Relaxed structures from a DFT study of Fe on Ga's site at the threading edge (a-type) dislocation in GaN (P63mc)

They can include metastable forms and reference structures, such as a clean host or a free molecule. Learned potentials proposed many of the starting structures, and made any amorphous part.

The defect in the dipole's cell (FeGa339N340, net moment 5 μB), relaxed in r2SCAN:
680
Lattice="27.1054 0 -0.0001 1.511 27.6512 -0.0001 0 0 10.3674" pbc="T T T"
Ga 26.248 1.754 -0.001
Ga 2.555 1.934 -0.001
Ga 4.122 4.734 0
Ga 7.867 4.752 0.001
Ga 17.974 9.809 0.002
Ga 21.074 9.775 0.002
Ga 14.911 9.946 0.001
Ga 24.165 9.852 0.003
Ga 27.195 10.045 0.002
Ga 11.895 10.13 0
Ga 19.519 12.547 0.004
Ga 22.579 12.568 0.004
Ga 16.497 12.697 0.001
Ga 25.589 12.765 0.002
Ga 13.5 12.896 0
Ga 1.444 13.058 0
Ga 10.526 13.124 0
Ga 4.452 13.266 -0.001
Ga 7.514 13.286 -0.001
Ga 21.036 15.263 0.004
Ga 18.053 15.429 0.002
Ga 24.022 15.463 0.004
Ga 15.076 15.661 0.001
Ga 26.981 15.768 0.002
Ga 12.079 15.863 0.002
Ga 2.895 15.974 0.003
Ga 9.046 16.015 0.002
Ga 5.968 16.056 0.002
Ga 19.65 18.109 0.003
Ga 22.428 18.1 0.008
Ga 16.721 18.412 0.003
Ga 25.331 18.478 0.007
Ga 13.698 18.605 0.001
Ga 1.271 18.685 0.005
Ga 10.622 18.747 0.002
Ga 4.377 18.796 0.003
Ga 7.506 18.816 0.002
Ga 23.226 21.135 0.003
Ga 26.504 21.335 0
Ga 2.655 21.49 0
Ga 9.116 21.542 0
Ga 5.891 21.558 0
Ga 21.033 23.704 0.002
Ga 17.532 23.888 0.003
Ga 24.546 23.916 0.004
Ga 27.948 24.102 0
Ga 4.197 24.243 -0.001
Ga 7.506 24.285 -0.001
Ga 15.942 26.66 0
Ga 26.14 26.667 0.001
Ga 2.442 26.842 0
Ga 12.555 26.837 -0.001
N 17.977 9.818 1.947
N 21.077 9.781 1.946
N 24.17 9.86 1.946
N 14.906 9.956 1.948
N 11.877 10.145 1.946
N 27.211 10.055 1.944
N 3.035 10.377 1.925
N 8.942 10.418 1.925
N 5.988 10.65 1.901
N 19.526 12.563 1.939
N 22.572 12.584 1.939
N 16.503 12.707 1.943
N 25.582 12.776 1.941
N 13.508 12.916 1.945
N 1.435 13.068 1.938
N 10.532 13.136 1.939
N 4.438 13.294 1.931
N 7.526 13.315 1.931
N 21.036 15.297 1.924
N 18.047 15.433 1.934
N 24.022 15.473 1.935
N 15.082 15.684 1.945
N 26.973 15.784 1.943
N 12.087 15.88 1.943
N 2.886 15.991 1.941
N 9.057 16.032 1.941
N 5.969 16.07 1.941
N 19.573 18.114 1.913
N 22.487 18.127 1.918
N 16.69 18.438 1.941
N 25.364 18.498 1.942
N 13.683 18.621 1.944
N 1.285 18.696 1.945
N 4.382 18.802 1.946
N 7.509 18.822 1.947
N 10.621 18.758 1.946
N 18.583 21.155 1.922
N 23.467 21.175 1.933
N 15.49 21.298 1.948
N 19.522 1.532 1.963
N 16.193 1.588 1.964
N 22.858 1.576 1.964
N 12.818 1.746 1.964
N 26.251 1.727 1.964
N 2.56 1.91 1.967
N 9.422 1.925 1.967
N 5.995 2.087 1.973
N 17.882 4.279 1.959
N 21.165 4.266 1.959
N 24.473 4.336 1.96
N 14.587 4.372 1.961
N 0.731 4.495 1.963
N 11.243 4.535 1.964
N 4.168 4.707 1.972
N 7.818 4.726 1.973
N 19.524 7.011 1.954
N 22.734 7.032 1.954
N 16.323 7.075 1.955
N 25.955 7.145 1.955
N 13.121 7.213 1.956
N 2.093 7.361 1.953
N 9.892 7.413 1.953
N 5.211 7.796 1.952
N 6.78 7.806 1.952
N 26.58 21.342 1.95
N 12.314 21.448 1.952
N 2.678 21.484 1.953
N 9.113 21.538 1.953
N 5.898 21.552 1.953
N 21.034 23.641 1.979
N 17.513 23.885 1.967
N 24.558 23.901 1.968
N 14.137 24.061 1.959
N 27.956 24.082 1.961
N 4.198 24.224 1.96
N 10.808 24.211 1.96
N 7.507 24.269 1.96
N 19.351 26.461 1.968
N 22.716 26.463 1.97
N 15.941 26.637 1.965
N 26.141 26.637 1.965
N 2.443 26.814 1.963
N 12.555 26.814 1.963
N 5.831 26.968 1.966
N 9.18 26.968 1.966
Ga 19.915 19.945 2.483
Ga 22.143 19.953 2.502
Ga 17.851 0.673 2.59
Ga 21.193 0.674 2.59
Ga 14.472 0.826 2.591
Ga 24.586 0.825 2.592
Ga 0.888 1 2.593
Ga 11.085 1.003 2.592
Ga 4.308 1.171 2.59
Ga 7.681 1.172 2.59
Ga 16.217 3.438 2.591
Ga 19.52 3.381 2.591
Ga 22.831 3.424 2.591
Ga 12.882 3.588 2.591
Ga 26.186 3.566 2.592
Ga 2.483 3.751 2.596
Ga 9.499 3.768 2.596
Ga 5.995 3.966 2.597
Ga 17.908 6.123 2.592
Ga 21.135 6.108 2.592
Ga 14.686 6.217 2.591
Ga 24.374 6.177 2.592
Ga 0.529 6.332 2.591
Ga 11.449 6.377 2.591
Ga 3.819 6.531 2.592
Ga 8.175 6.553 2.593
Ga 19.519 8.85 2.595
Ga 16.401 8.917 2.595
Ga 22.649 8.87 2.595
Ga 25.757 8.981 2.596
Ga 13.324 9.057 2.595
Ga 1.7 9.187 2.597
Ga 10.291 9.246 2.596
Ga 4.611 9.553 2.59
Ga 7.378 9.57 2.589
Ga 17.979 11.65 2.595
Ga 21.057 11.61 2.595
Ga 24.131 11.691 2.596
Ga 14.945 11.8 2.594
Ga 27.152 11.896 2.594
Ga 11.945 11.997 2.593
Ga 3.007 12.198 2.593
Ga 8.972 12.24 2.592
Ga 5.988 12.406 2.592
Ga 19.511 14.38 2.593
Ga 22.573 14.4 2.594
Ga 16.499 14.54 2.592
Ga 25.583 14.607 2.593
Ga 13.523 14.765 2.592
Ga 1.438 14.899 2.593
Ga 10.528 14.969 2.592
Ga 4.446 15.098 2.595
Ga 7.506 15.119 2.594
Ga 21.034 17.093 2.582
Ga 18.057 17.251 2.588
Ga 24.015 17.289 2.592
Ga 15.127 17.531 2.591
Ga 26.938 17.62 2.594
Ga 12.114 17.718 2.591
Ga 2.861 17.814 2.594
Ga 5.952 17.891 2.593
Ga 9.051 17.856 2.593
Ga 16.982 20.261 2.585
Ga 25.083 20.314 2.59
Ga 13.857 20.453 2.585
Ga 28.223 20.52 2.589
Ga 4.307 20.629 2.59
Ga 10.691 20.588 2.588
Ga 7.503 20.651 2.59
Ga 19.16 22.911 2.584
Ga 22.906 22.933 2.591
Ga 15.763 23.118 2.582
Ga 26.317 23.158 2.586
Ga 2.562 23.312 2.588
Ga 12.434 23.279 2.586
Ga 5.864 23.385 2.589
Ga 9.144 23.372 2.588
Ga 21.032 25.546 2.587
Ga 17.6 25.719 2.589
Ga 24.473 25.732 2.59
Ga 14.207 25.895 2.589
Ga 27.885 25.913 2.591
Ga 4.167 26.063 2.59
Ga 7.506 26.111 2.59
Ga 10.837 26.052 2.589
N 17.912 6.128 4.546
N 21.128 6.114 4.545
N 14.71 6.217 4.544
N 24.349 6.182 4.544
N 0.448 6.324 4.541
N 11.534 6.364 4.541
N 3.562 6.49 4.521
N 8.438 6.509 4.522
N 19.516 8.844 4.539
N 16.403 8.907 4.539
N 22.643 8.864 4.539
N 13.341 9.042 4.537
N 25.741 8.97 4.537
N 1.662 9.167 4.532
N 10.333 9.222 4.533
N 4.538 9.538 4.502
N 7.453 9.554 4.502
N 17.968 11.633 4.534
N 21.056 11.596 4.534
N 24.139 11.675 4.534
N 14.938 11.783 4.536
N 27.158 11.882 4.534
N 11.942 11.977 4.536
N 3.003 12.192 4.524
N 8.978 12.234 4.524
N 5.989 12.371 4.512
N 19.499 14.351 4.525
N 22.587 14.372 4.525
N 16.494 14.528 4.531
N 25.59 14.597 4.531
N 13.516 14.745 4.537
N 1.444 14.889 4.532
N 10.522 14.957 4.533
N 4.452 15.082 4.529
N 7.499 15.103 4.529
N 21.036 17.017 4.499
N 18.085 17.247 4.518
N 23.991 17.289 4.521
N 15.146 17.516 4.536
N 26.921 17.611 4.537
N 12.118 17.707 4.539
N 2.856 17.806 4.537
N 9.048 17.847 4.538
N 5.948 17.885 4.537
N 21.813 19.871 4.549
N 17.13 20.25 4.545
N 24.934 20.305 4.547
N 13.903 20.45 4.545
N 28.177 20.521 4.547
N 4.293 20.634 4.546
N 10.702 20.589 4.545
N 7.501 20.655 4.545
N 17.847 0.697 4.557
N 21.197 0.699 4.558
N 14.472 0.851 4.555
N 24.585 0.853 4.555
N 0.887 1.029 4.557
N 11.086 1.028 4.557
N 4.313 1.204 4.561
N 7.676 1.204 4.561
N 19.52 3.397 4.552
N 22.829 3.443 4.552
N 16.218 3.454 4.552
N 12.889 3.602 4.553
N 26.177 3.585 4.553
N 2.47 3.765 4.56
N 9.513 3.779 4.56
N 5.996 4.026 4.573
N 20.246 19.861 4.551
N 19.208 22.941 4.561
N 22.861 22.959 4.563
N 15.783 23.129 4.553
N 26.297 23.171 4.555
N 2.554 23.33 4.552
N 12.439 23.293 4.551
N 5.862 23.4 4.551
N 9.144 23.386 4.55
N 21.033 25.58 4.564
N 17.604 25.741 4.557
N 24.468 25.756 4.558
N 14.208 25.918 4.555
N 27.883 25.94 4.555
N 4.17 26.091 4.556
N 7.505 26.133 4.555
N 10.834 26.077 4.556
Ga 4.884 7.714 5.086
Ga 7.111 7.729 5.087
Ga 16.189 1.612 5.181
Ga 19.521 1.554 5.181
Ga 22.86 1.604 5.182
Ga 12.82 1.768 5.182
Ga 26.248 1.754 5.183
Ga 2.555 1.934 5.183
Ga 9.427 1.945 5.182
Ga 5.995 2.12 5.18
Ga 17.882 4.293 5.181
Ga 21.162 4.281 5.181
Ga 14.593 4.385 5.179
Ga 24.466 4.354 5.18
Ga 0.711 4.509 5.178
Ga 11.264 4.545 5.177
Ga 4.121 4.734 5.184
Ga 7.867 4.752 5.184
Ga 19.522 7.015 5.182
Ga 22.72 7.037 5.182
Ga 16.334 7.076 5.181
Ga 25.911 7.147 5.18
Ga 13.167 7.21 5.179
Ga 1.946 7.352 5.18
Ga 10.043 7.401 5.18
Ga 17.974 9.809 5.186
Ga 21.074 9.775 5.186
Ga 14.911 9.945 5.184
Ga 24.165 9.852 5.187
Ga 27.195 10.046 5.185
Ga 11.895 10.131 5.184
Ga 3.012 10.376 5.18
Ga 8.968 10.415 5.179
Ga 5.99 10.574 5.168
Ga 19.518 12.546 5.187
Ga 22.579 12.567 5.188
Ga 16.496 12.696 5.185
Ga 25.588 12.766 5.185
Ga 13.501 12.897 5.184
Ga 1.444 13.058 5.184
Ga 10.527 13.124 5.184
Ga 4.452 13.266 5.183
Ga 7.514 13.286 5.183
Ga 21.037 15.26 5.187
Ga 18.052 15.426 5.185
Ga 24.019 15.467 5.187
Ga 15.078 15.665 5.184
Ga 26.98 15.769 5.186
Ga 12.08 15.864 5.185
Ga 2.895 15.974 5.187
Ga 9.046 16.015 5.186
Ga 5.968 16.056 5.185
Ga 19.646 18.1 5.186
Ga 22.415 18.113 5.184
Ga 16.731 18.416 5.186
Ga 25.326 18.479 5.191
Ga 13.7 18.606 5.186
Ga 1.269 18.685 5.188
Ga 10.623 18.747 5.186
Ga 4.376 18.796 5.187
Ga 7.506 18.816 5.186
Ga 18.846 21.115 5.18
Ga 23.208 21.136 5.186
Ga 15.573 21.287 5.179
Ga 26.499 21.334 5.183
Ga 12.339 21.448 5.182
Ga 2.653 21.489 5.184
Ga 9.117 21.542 5.183
Ga 5.891 21.558 5.184
Ga 21.033 23.7 5.186
Ga 17.526 23.897 5.184
Ga 24.545 23.916 5.187
Ga 14.145 24.076 5.182
Ga 27.947 24.101 5.184
Ga 4.196 24.243 5.183
Ga 10.809 24.227 5.182
Ga 7.506 24.284 5.183
Ga 19.346 26.493 5.182
Ga 22.72 26.496 5.182
Ga 15.942 26.661 5.184
Ga 26.14 26.666 5.185
Ga 2.442 26.842 5.184
Ga 12.555 26.838 5.183
Ga 5.835 26.993 5.182
Ga 9.176 26.991 5.182
N 19.522 1.532 7.147
N 16.193 1.588 7.148
N 22.858 1.576 7.148
N 12.818 1.746 7.147
N 26.251 1.727 7.147
N 17.882 4.279 7.143
N 21.165 4.266 7.143
N 24.473 4.336 7.144
N 14.587 4.372 7.144
N 0.731 4.495 7.147
N 11.243 4.535 7.147
N 19.524 7.011 7.138
N 22.733 7.032 7.138
N 16.323 7.075 7.138
N 25.955 7.145 7.139
N 13.121 7.213 7.139
N 2.093 7.361 7.136
N 9.892 7.413 7.137
N 5.211 7.796 7.135
N 6.78 7.806 7.136
N 17.977 9.818 7.131
N 21.077 9.781 7.13
N 24.17 9.86 7.13
N 14.906 9.956 7.132
N 11.877 10.145 7.129
N 27.211 10.055 7.128
N 3.035 10.377 7.109
N 8.942 10.418 7.108
N 5.988 10.65 7.085
N 19.526 12.563 7.123
N 22.572 12.585 7.123
N 16.503 12.708 7.126
N 25.581 12.776 7.125
N 13.508 12.916 7.129
N 1.435 13.068 7.122
N 10.532 13.136 7.122
N 4.437 13.294 7.114
N 7.526 13.315 7.114
N 21.036 15.297 7.108
N 18.047 15.434 7.118
N 24.022 15.473 7.118
N 15.082 15.684 7.127
N 26.973 15.784 7.127
N 12.087 15.88 7.127
N 2.885 15.991 7.125
N 9.057 16.032 7.125
N 5.969 16.07 7.125
N 19.572 18.12 7.104
N 22.486 18.126 7.097
N 16.689 18.437 7.121
N 25.363 18.498 7.126
N 13.683 18.622 7.128
N 1.284 18.697 7.128
N 4.382 18.802 7.13
N 7.509 18.822 7.13
N 10.621 18.758 7.13
N 18.584 21.159 7.115
N 23.461 21.174 7.117
N 15.487 21.301 7.129
N 26.579 21.343 7.133
N 12.313 21.448 7.134
N 2.678 21.484 7.136
N 9.112 21.538 7.136
N 5.898 21.552 7.137
N 17.511 23.886 7.149
N 14.136 24.062 7.143
N 27.956 24.082 7.144
N 4.198 24.224 7.144
N 10.808 24.211 7.143
N 7.507 24.269 7.144
N 15.94 26.637 7.148
N 26.141 26.637 7.148
N 2.443 26.814 7.147
N 12.555 26.814 7.147
N 5.831 26.968 7.149
N 9.18 26.968 7.149
N 2.56 1.91 7.15
N 9.422 1.925 7.15
N 5.995 2.087 7.157
N 4.168 4.707 7.155
N 7.818 4.726 7.156
N 21.036 23.64 7.161
N 24.558 23.9 7.152
N 19.351 26.46 7.153
N 22.716 26.463 7.152
Ga 22.15 19.943 7.69
Ga 19.917 19.951 7.674
Ga 17.851 0.673 7.774
Ga 21.193 0.673 7.774
Ga 14.472 0.826 7.775
Ga 24.586 0.824 7.776
Ga 0.888 1 7.777
Ga 11.085 1.003 7.776
Ga 4.308 1.171 7.774
Ga 7.681 1.172 7.774
Ga 16.217 3.438 7.775
Ga 19.52 3.381 7.775
Ga 22.831 3.423 7.775
Ga 12.882 3.588 7.775
Ga 26.186 3.565 7.776
Ga 2.483 3.751 7.78
Ga 9.499 3.768 7.779
Ga 5.995 3.966 7.78
Ga 17.908 6.123 7.776
Ga 21.135 6.108 7.776
Ga 14.686 6.217 7.775
Ga 24.374 6.177 7.775
Ga 0.529 6.332 7.775
Ga 11.449 6.377 7.774
Ga 3.819 6.531 7.776
Ga 8.175 6.553 7.777
Ga 19.519 8.849 7.779
Ga 16.401 8.917 7.779
Ga 22.649 8.87 7.779
Ga 25.757 8.981 7.78
Ga 13.324 9.057 7.779
Ga 1.7 9.187 7.781
Ga 10.291 9.246 7.78
Ga 4.611 9.553 7.774
Ga 7.378 9.57 7.773
Ga 17.979 11.65 7.779
Ga 21.057 11.61 7.779
Ga 24.131 11.692 7.779
Ga 14.945 11.8 7.778
Ga 27.152 11.896 7.777
Ga 11.945 11.997 7.776
Ga 3.007 12.198 7.776
Ga 8.972 12.24 7.776
Ga 5.988 12.406 7.776
Ga 19.51 14.379 7.777
Ga 22.573 14.4 7.778
Ga 16.499 14.541 7.776
Ga 25.582 14.607 7.776
Ga 13.523 14.764 7.775
Ga 1.438 14.899 7.777
Ga 10.528 14.969 7.776
Ga 4.446 15.098 7.778
Ga 7.506 15.119 7.778
Ga 21.033 17.093 7.764
Ga 18.055 17.252 7.773
Ga 24.015 17.288 7.774
Ga 15.127 17.53 7.775
Ga 26.938 17.62 7.778
Ga 12.113 17.718 7.775
Ga 2.861 17.814 7.778
Ga 5.952 17.891 7.777
Ga 9.051 17.856 7.776
Ga 16.971 20.258 7.77
Ga 25.083 20.314 7.773
Ga 13.855 20.454 7.77
Ga 28.222 20.52 7.772
Ga 4.307 20.629 7.773
Ga 10.69 20.588 7.772
Ga 7.503 20.651 7.773
Ga 19.16 22.923 7.776
Ga 22.906 22.933 7.777
Ga 15.762 23.119 7.768
Ga 26.318 23.158 7.77
Ga 2.562 23.312 7.772
Ga 12.433 23.279 7.77
Ga 5.864 23.385 7.773
Ga 9.144 23.372 7.772
Ga 21.034 25.546 7.772
Ga 17.599 25.718 7.775
Ga 24.473 25.732 7.774
Ga 14.206 25.896 7.773
Ga 27.886 25.913 7.774
Ga 4.167 26.063 7.774
Ga 7.506 26.111 7.773
Ga 10.837 26.052 7.773
N 17.847 0.697 9.741
N 21.198 0.701 9.741
N 14.472 0.85 9.739
N 24.585 0.853 9.739
N 0.887 1.03 9.741
N 11.086 1.027 9.741
N 4.313 1.204 9.745
N 7.676 1.204 9.745
N 19.52 3.397 9.736
N 22.829 3.444 9.736
N 16.218 3.454 9.736
N 12.889 3.602 9.736
N 26.177 3.585 9.736
N 2.47 3.765 9.744
N 9.513 3.779 9.744
N 17.912 6.128 9.729
N 21.128 6.114 9.729
N 14.71 6.216 9.728
N 24.349 6.183 9.728
N 0.448 6.324 9.725
N 11.534 6.364 9.725
N 3.562 6.49 9.705
N 8.438 6.509 9.706
N 19.516 8.844 9.723
N 16.404 8.907 9.723
N 22.643 8.864 9.723
N 13.341 9.042 9.721
N 25.741 8.97 9.72
N 1.662 9.167 9.716
N 10.333 9.222 9.717
N 4.539 9.538 9.686
N 7.453 9.554 9.686
N 17.969 11.633 9.718
N 21.056 11.597 9.718
N 24.139 11.675 9.717
N 14.939 11.783 9.72
N 27.158 11.881 9.718
N 11.941 11.976 9.72
N 3.004 12.192 9.708
N 8.978 12.233 9.708
N 5.989 12.37 9.696
N 19.499 14.353 9.709
N 22.586 14.374 9.709
N 16.495 14.53 9.715
N 25.592 14.595 9.715
N 13.514 14.743 9.72
N 1.445 14.888 9.716
N 10.521 14.956 9.717
N 4.453 15.082 9.713
N 7.499 15.103 9.713
N 21.037 17.023 9.682
N 18.087 17.255 9.703
N 23.999 17.283 9.702
N 15.139 17.508 9.72
N 26.924 17.61 9.72
N 12.116 17.706 9.722
N 2.857 17.806 9.721
N 9.047 17.847 9.721
N 5.948 17.885 9.721
N 21.845 19.856 9.733
N 17.096 20.23 9.722
N 24.944 20.304 9.729
N 13.893 20.45 9.73
N 28.18 20.521 9.73
N 4.293 20.634 9.729
N 10.699 20.589 9.729
N 7.501 20.655 9.729
N 19.225 22.964 9.741
N 22.863 22.956 9.748
N 15.783 23.126 9.738
N 26.299 23.171 9.739
N 2.555 23.331 9.736
N 12.438 23.293 9.735
N 5.862 23.401 9.734
N 9.144 23.386 9.734
N 21.039 25.586 9.748
N 17.603 25.738 9.743
N 24.469 25.757 9.741
N 14.208 25.918 9.739
N 27.883 25.94 9.739
N 4.17 26.091 9.74
N 7.505 26.134 9.738
N 10.834 26.077 9.739
N 5.996 4.026 9.756
N 20.319 19.894 9.77
Ga 4.884 7.714 10.27
Ga 7.111 7.729 10.271
Fe 18.848 21.097 10.332
Ga 16.19 1.612 10.365
Ga 19.521 1.554 10.365
Ga 22.861 1.605 10.366
Ga 12.821 1.768 10.366
Ga 9.427 1.945 10.366
Ga 5.996 2.12 10.364
Ga 17.882 4.293 10.365
Ga 21.162 4.281 10.365
Ga 14.593 4.385 10.363
Ga 24.466 4.355 10.364
Ga 0.711 4.509 10.361
Ga 11.264 4.544 10.361
Ga 19.522 7.015 10.366
Ga 22.72 7.037 10.365
Ga 16.334 7.076 10.365
Ga 25.911 7.147 10.364
Ga 13.167 7.21 10.362
Ga 1.946 7.352 10.363
Ga 10.043 7.4 10.363
Ga 3.013 10.375 10.364
Ga 8.968 10.415 10.363
Ga 5.99 10.574 10.351
Ga 15.568 21.282 10.363
Ga 12.335 21.448 10.366
Ga 14.146 24.075 10.365
Ga 10.809 24.227 10.366
Ga 19.347 26.49 10.364
Ga 22.722 26.498 10.366
Ga 5.835 26.993 10.366
Ga 9.176 26.991 10.365
